Relaxed crystal structures

AlSb (Pm-3n), relaxed in r2SCAN+rVV10:
{"group": "Pm-3n", "cell": {"a": 7.586}, "sites": [["Al", "6c", 0.25, 0, 0.5], ["Sb", "6d", 0.25, 0.5, 0]]}

AlSb3 (P63mc), relaxed in r2SCAN+rVV10:
{"group": "P6_3mc", "cell": {"a": 12.531, "c": 6.924}, "sites": [["Al", "6c", 0.4351, 0.5649, 0], ["Sb", "6c", 0.4462, 0.5538, 0.3903], ["Sb", "6c", 0.2013, 0.7987, 0.9231], ["Sb", "6c", 0.1997, 0.8003, 0.5107]]}

Al14Sb17 (R3m), relaxed in r2SCAN+rVV10:
{"group": "R3m", "cell": {"a": 17.426, "c": 21.145}, "sites": [["Al", "3a", 0, 0, 0.5], ["Al", "9b", 0.8327, 0.1673, 0.1676], ["Al", "9b", 0.1686, 0.8314, 0.3335], ["Al", "9b", 0.2504, 0.7496, 0.5091], ["Al", "18c", 0.9135, 0.3389, 0.3287], ["Al", "9b", 0.9154, 0.0846, 0.3305], ["Al", "9b", 0.0828, 0.9172, 0.6686], ["Al", "18c", 0.7521, -0.0011, 0.5007], ["Sb", "9b", 0.0729, 0.9271, 0.1568], ["Sb", "9b", 0.9272, 0.0728, 0.9669], ["Sb", "3a", 0, 0, 0.6256], ["Sb", "9b", 0.8319, 0.1681, 0.2926], ["Sb", "9b", 0.168, 0.832, 0.4594], ["Sb", "9b", 0.0845, 0.9155, 0.2913], ["Sb", "18c", 0.9219, 0.3343, 0.4559], ["Sb", "9b", 0.9174, 0.0826, 0.4566], ["Sb", "9b", 0.0823, 0.9177, 0.7941], ["Sb", "18c", 0.7499, -0.0011, 0.626]]}

AlSb2 (Cmc21), relaxed in r2SCAN+rVV10:
{"group": "Cmc2_1", "cell": {"a": 4.302, "b": 29.469, "c": 6.011}, "sites": [["Al", "4a", 0, 0.635, 0.485], ["Al", "4a", 0, 0.2133, 0], ["Sb", "4a", 0, 0.0531, 0.9674], ["Sb", "4a", 0, 0.5541, 0.2849], ["Sb", "4a", 0, 0.1391, 0.7473], ["Sb", "4a", 0, 0.712, 0.2537]]}

Al16Sb19 (R3), relaxed in r2SCAN+rVV10:
{"group": "R3", "cell": {"a": 15.089, "c": 31.742}, "sites": [["Al", "3a", 0, 0, 0.3325], ["Al", "3a", 0, 0, 0.6666], ["Al", "9b", 0.1571, 0.8311, -0.0033], ["Al", "9b", 0.8325, 0.1583, -0.0031], ["Al", "9b", 0.4986, 0.0001, -0.0011], ["Al", "9b", 0.6685, 0.0013, 0.1124], ["Al", "9b", 0.5031, 0.1658, 0.1135], ["Al", "9b", 0.1653, 0.5023, 0.1119], ["Al", "9b", 0.8341, -0.0005, 0.8959], ["Al", "9b", 0.3316, 0.0031, 0.8892], ["Al", "9b", 0.5011, 0.835, 0.8879], ["Al", "9b", 0.8344, 0.5002, 0.8895], ["Sb", "9b", 0.1455, -0.0001, 0.1047], ["Sb", "9b", 0.8545, 0.0001, 0.9787], ["Sb", "3a", 0, 0, 0.4164], ["Sb", "3a", 0, 0, 0.7505], ["Sb", "9b", 0.1686, 0.8289, 0.0818], ["Sb", "9b", 0.8305, 0.1707, 0.0819], ["Sb", "9b", 0.5022, 0.0005, 0.0831], ["Sb", "9b", 0.169, 0.0002, 0.1942], ["Sb", "9b", 0.6661, 0.0031, 0.1959], ["Sb", "9b", 0.5037, 0.1698, 0.1968], ["Sb", "9b", 0.1668, 0.5009, 0.1952], ["Sb", "9b", 0.3307, -0.0012, 0.9729], ["Sb", "9b", 0.4995, 0.8331, 0.9718], ["Sb", "9b", 0.8332, 0.5002, 0.973]]}

GaAl31Sb38 (R3), relaxed in r2SCAN+rVV10:
{"group": "R3", "cell": {"a": 15.085, "c": 31.735}, "sites": [["Ga", "3a", 0, 0, 0.3324], ["Al", "3a", 0, 0, 0.6666], ["Al", "9b", 0.1576, 0.8313, -0.0031], ["Al", "9b", 0.8324, 0.1581, -0.003], ["Al", "9b", 0.4984, -0.0003, -0.001], ["Al", "9b", 0.6686, 0.0011, 0.1125], ["Al", "9b", 0.5031, 0.1658, 0.1135], ["Al", "9b", 0.1654, 0.5025, 0.1118], ["Al", "9b", 0.834, -0.0006, 0.8958], ["Al", "9b", 0.3317, 0.0032, 0.8892], ["Al", "9b", 0.5008, 0.8346, 0.8881], ["Al", "9b", 0.8345, 0.5002, 0.8895], ["Sb", "9b", 0.1453, 0, 0.1047], ["Sb", "9b", 0.8541, -0.0001, 0.9787], ["Sb", "3a", 0, 0, 0.4159], ["Sb", "3a", 0, 0, 0.7505], ["Sb", "9b", 0.1688, 0.8291, 0.0819], ["Sb", "9b", 0.8305, 0.1707, 0.082], ["Sb", "9b", 0.5023, 0.0005, 0.0831], ["Sb", "9b", 0.1691, 0.0002, 0.1943], ["Sb", "9b", 0.6663, 0.0031, 0.1961], ["Sb", "9b", 0.5037, 0.1697, 0.1969], ["Sb", "9b", 0.167, 0.5011, 0.1951], ["Sb", "9b", 0.3309, -0.0009, 0.9729], ["Sb", "9b", 0.4989, 0.8323, 0.9721], ["Sb", "9b", 0.8334, 0.5003, 0.9731]]}
